Relaxed structures: F-43m CuCl(110) on I-42d CuInS2(110)

2 cells of CuCl(110) on 1 of CuInS2(110), with [1-12] along [1-11]; the film is strained by +4.2% and +3.1% in the plane and −4.8% along its normal. The learned potential PET-MAD placed the film on the substrate, for up to three pairs of terminations. DFT then relaxed up to 6 Å on each side of the interface, with the rest of the substrate held and the rest of the film rigid, and the same atoms of each slab alone.

The interface (24 Cl, 36 Cu, 12 In and 24 S atoms), relaxed in r2SCAN+rVV10:
96
Lattice="6.7768 0 0 -2.3177 6.3681 0 0 0 57.6" pbc="T T F"
S 1.046 3.769 7.172
S 5.702 0.843 7.296
In 1.35 5.997 7.904
Cu -0.854 2.984 7.972
Cu 2.058 3.312 9.154
S 4.342 3.916 9.241
In 0.067 0.03 9.321
S 2.329 0.976 9.461
S 1.138 4.064 11.146
In 5.593 3.179 11.256
Cu 1.089 6.367 11.256
S 5.591 0.704 11.381
S 2.187 0.704 13.092
Cu 0 0 13.205
In 2.23 3.184 13.205
S 4.546 4.072 13.318
S 5.705 0.888 15.036
In 3.388 0 15.149
Cu -1.159 3.184 15.149
S 1.028 3.888 15.262
S 4.416 3.888 16.979
In 0 0 17.092
Cu 2.23 3.184 17.092
S 2.316 0.888 17.205
S 1.157 4.072 18.923
Cu 3.388 0 19.036
In -1.159 3.184 19.036
S 5.575 0.704 19.149
S 2.187 0.704 20.866
Cu 0 0 20.979
In 2.23 3.184 20.979
S 4.546 4.072 21.092
S 5.705 0.888 22.81
In 3.388 0 22.923
Cu -1.159 3.184 22.923
S 1.028 3.888 23.036
S 4.409 3.89 24.742
In 0.006 0.003 24.866
Cu 2.228 3.179 24.858
S 2.322 0.889 24.981
S 1.146 4.104 26.664
Cu 3.375 0.027 26.835
In -1.145 3.175 26.778
S 5.569 0.702 26.927
Cu -2.16 6.317 28.547
In 2.245 3.066 28.61
S 2.264 0.649 28.719
S 4.512 4.071 28.817
Cu 3.484 0.646 30.535
Cu 5.015 2.818 30.551
Cl 5.775 0.681 30.709
Cl 1.143 3.92 30.685
Cu 2.645 2.835 32.064
Cu -2.115 6.21 32.524
Cl 2.373 0.613 32.58
Cl 4.633 3.892 32.573
Cl 1.306 3.766 34.178
Cl 5.722 0.684 34.299
Cu -0.814 2.992 34.369
Cu 1.333 6.02 34.388
Cl 2.362 0.643 36.059
Cu 2.444 2.963 36.055
Cl 4.592 3.827 36.059
Cu -2.103 6.147 36.055
Cu -0.945 2.963 37.848
Cu 1.285 6.147 37.848
Cl 5.751 0.643 37.852
Cl 1.204 3.827 37.852
Cl 2.362 0.643 39.646
Cu 2.444 2.963 39.642
Cl 4.592 3.827 39.646
Cu -2.103 6.147 39.642
Cl 5.751 0.643 41.44
Cu -0.945 2.963 41.435
Cl 1.204 3.827 41.44
Cu 1.285 6.147 41.435
Cl 2.362 0.643 43.233
Cu 2.444 2.963 43.229
Cl 4.592 3.827 43.233
Cu -2.103 6.147 43.229
Cl 5.751 0.643 45.027
Cu -0.945 2.963 45.023
Cl 1.204 3.827 45.027
Cu 1.285 6.147 45.023
Cl 2.263 0.743 46.692
Cl 4.493 3.927 46.692
Cu 2.331 2.983 47.09
Cu -2.216 6.167 47.09
Cu 3.541 0.777 48.622
Cl 5.756 1.172 48.551
Cu -1.006 3.961 48.622
Cl 1.208 4.356 48.551
Cu 2.602 2.919 49.632
Cu -1.946 6.103 49.632
Cl 2.183 0.869 50.444
Cl 4.412 4.053 50.444

The strained slab of F-43m CuCl(110) alone (24 Cl and 24 Cu atoms), relaxed in r2SCAN+rVV10:
48
Lattice="6.7768 0 0 -2.3177 6.3681 0 0 0 33.6" pbc="T T F"
Cl 5.546 0.889 6.885
Cl 0.997 4.074 6.881
Cu -0.804 2.926 7.71
Cu 1.426 6.109 7.71
Cu 0.11 0.765 8.721
Cu 2.335 3.943 8.72
Cl 2.33 1.167 8.78
Cl 4.556 4.349 8.779
Cu 5.666 2.98 10.273
Cu 1.122 6.163 10.273
Cl 5.614 0.731 10.651
Cl 1.066 3.914 10.652
Cl 2.334 0.639 12.32
Cu 2.415 2.958 12.316
Cl 4.563 3.823 12.32
Cu -2.132 6.142 12.316
Cl 5.722 0.639 14.113
Cu -0.973 2.958 14.109
Cl 1.175 3.823 14.113
Cu 1.256 6.142 14.109
Cl 2.334 0.639 15.907
Cu 2.415 2.958 15.903
Cl 4.563 3.823 15.907
Cu -2.132 6.142 15.903
Cl 5.722 0.639 17.701
Cu -0.973 2.958 17.696
Cl 1.175 3.823 17.701
Cu 1.256 6.142 17.696
Cl 2.334 0.639 19.494
Cu 2.415 2.958 19.49
Cl 4.563 3.823 19.494
Cu -2.132 6.142 19.49
Cl 5.722 0.639 21.288
Cu -0.973 2.958 21.284
Cl 1.175 3.823 21.288
Cu 1.256 6.142 21.284
Cl 2.235 0.739 22.953
Cl 4.464 3.923 22.953
Cu 2.302 2.979 23.351
Cu 4.532 6.163 23.351
Cl 5.727 1.167 24.812
Cl 1.18 4.351 24.812
Cu 3.513 0.772 24.883
Cu -1.035 3.956 24.883
Cu 2.573 2.915 25.893
Cu -1.974 6.099 25.893
Cl 2.154 0.865 26.704
Cl 4.383 4.049 26.704
